Relaxed structures from a DFT study of an adlayer of NH2 on Co/Si-terminated CoSi2(110)

They can include metastable forms and reference structures, such as a clean host or a free molecule. Learned potentials proposed many of the starting structures, and made any amorphous part.

A slab (Co30H38N19Si60), relaxed in rev-vdW-DF2 with the first 54 atoms held:
147
Lattice="11.3475 0 0 -3.7825 10.6985 0 0 0 25" pbc="T T F"
Co 0 0 6
Si 6.935 0.446 6
Si 9.456 1.337 6
Co 5.043 1.783 6
Si 0.63 2.229 6
Si 3.152 3.12 6
Co -1.261 3.566 6
Si 5.674 4.012 6
Si 8.195 4.904 6
Co 3.783 5.349 6
Si -0.63 5.795 6
Si 1.891 6.687 6
Co -2.522 7.132 6
Si 4.413 7.578 6
Si 6.935 8.47 6
Co 2.522 8.915 6
Si -1.891 9.361 6
Si 0.63 10.253 6
Si 1.261 0.446 7.891
Co 8.195 0.892 7.891
Si 3.783 1.337 7.891
Si 6.304 2.229 7.891
Co 1.891 2.675 7.891
Si 8.826 3.12 7.891
Si 0 4.012 7.891
Co 6.935 4.458 7.891
Si 2.522 4.904 7.891
Si 5.043 5.795 7.891
Co 0.63 6.241 7.891
Si 7.565 6.687 7.891
Si -1.261 7.578 7.891
Co 5.674 8.024 7.891
Si 1.261 8.47 7.891
Si 3.782 9.361 7.891
Co -0.63 9.807 7.891
Si 6.304 10.253 7.891
Co 0 0 9.783
Si 6.935 0.446 9.783
Si 9.456 1.337 9.783
Co 5.043 1.783 9.783
Si 0.63 2.229 9.783
Si 3.152 3.12 9.783
Co -1.261 3.566 9.783
Si 5.674 4.012 9.783
Si 8.195 4.904 9.783
Co 3.783 5.349 9.783
Si -0.63 5.795 9.783
Si 1.891 6.687 9.783
Co -2.522 7.132 9.783
Si 4.413 7.578 9.783
Si 6.935 8.47 9.783
Co 2.522 8.915 9.783
Si -1.891 9.361 9.783
Si 0.63 10.253 9.783
Si 1.407 0.516 11.482
Si 6.431 2.357 11.483
Si -1.127 7.553 11.506
Si 3.748 1.37 11.609
Si 8.851 3.144 11.625
Co -0.638 9.764 11.645
Si 6.271 10.229 11.613
Co 8.178 0.923 11.736
Co 1.827 2.733 11.684
Si -0.096 4.02 11.711
Si 2.655 4.852 11.718
Si 5.077 5.682 11.67
Si 7.612 6.807 11.716
Co 5.576 8.002 11.729
Si 1.313 8.475 11.725
Si 3.71 9.414 11.741
Co 0.739 6.218 11.862
Co 7.058 4.532 12.198
Co 5.208 1.796 13.219
Co -2.327 7.934 13.314
Si 0.702 10.37 13.292
Co -3.405 10.517 13.253
Si 9.802 1.256 13.373
Si 6.921 8.577 13.445
Si 2.151 6.698 13.463
Si 4.509 7.446 13.493
Co 9.796 3.663 13.563
Si 8.487 5.563 13.685
N 1.738 2.847 13.753
Co 3.883 5.232 13.76
Si -0.354 5.638 13.798
Co 2.479 9.108 13.858
Si 7.21 0.588 13.956
Si 3.515 2.974 13.967
H 1.389 3.774 14.048
Si 6.098 3.783 14.148
H -0.102 7.998 14.123
H 6.322 6.025 14.208
Si 0.619 1.632 14.347
N -0.821 7.331 14.422
N 5.386 6.283 14.545
N 6.612 2.13 14.636
N 8.844 0.492 14.664
Si -2.003 9.764 14.702
N 4.151 8.618 14.76
H 4.758 9.47 14.779
N -0.278 10.327 14.902
N 1.782 7.552 15.059
H 3.53 0.637 15.306
H 8.314 2.696 15.317
N 6.79 8.523 15.294
N 0.349 5.023 15.409
H -1.028 7.482 15.421
N 2.542 10.398 15.433
N 9.158 3.264 15.502
N 8.225 5.961 15.479
H 0.864 7.547 15.496
H 6.284 1.919 15.583
H 5.384 6.326 15.564
H 7.875 6.929 15.581
H 6.867 9.508 15.571
H 0.199 9.721 15.582
H 9.015 0.664 15.663
N 3.555 2.273 15.685
H 4.022 8.287 15.726
H 5.508 0.187 15.803
H -0.307 4.36 15.819
N 3.328 5.104 15.786
H 2.465 7.498 15.816
H 5.964 8.138 15.753
H 2.403 4.68 15.94
H 9.839 2.684 16.009
N 6.043 4.2 15.965
H 9.132 5.952 15.96
N 0.515 1.845 16.094
H 8.852 4.06 16.072
H 6.686 4.998 16.12
H 0.545 5.744 16.112
H 2.689 2.321 16.234
H 4.117 4.577 16.205
H 3.306 6.019 16.247
H 3.078 10.01 16.212
H 4.341 2.574 16.266
N -2.055 9.305 16.43
H 0.605 2.757 16.541
H 6.502 3.458 16.502
H 0.064 1.155 16.702
H -2.93 8.916 16.777
H -1.644 9.948 17.11
H 6.104 9.709 17.773
N 6.193 10.685 18.075
H 9.029 0.311 18.294
H 6.704 10.665 18.962
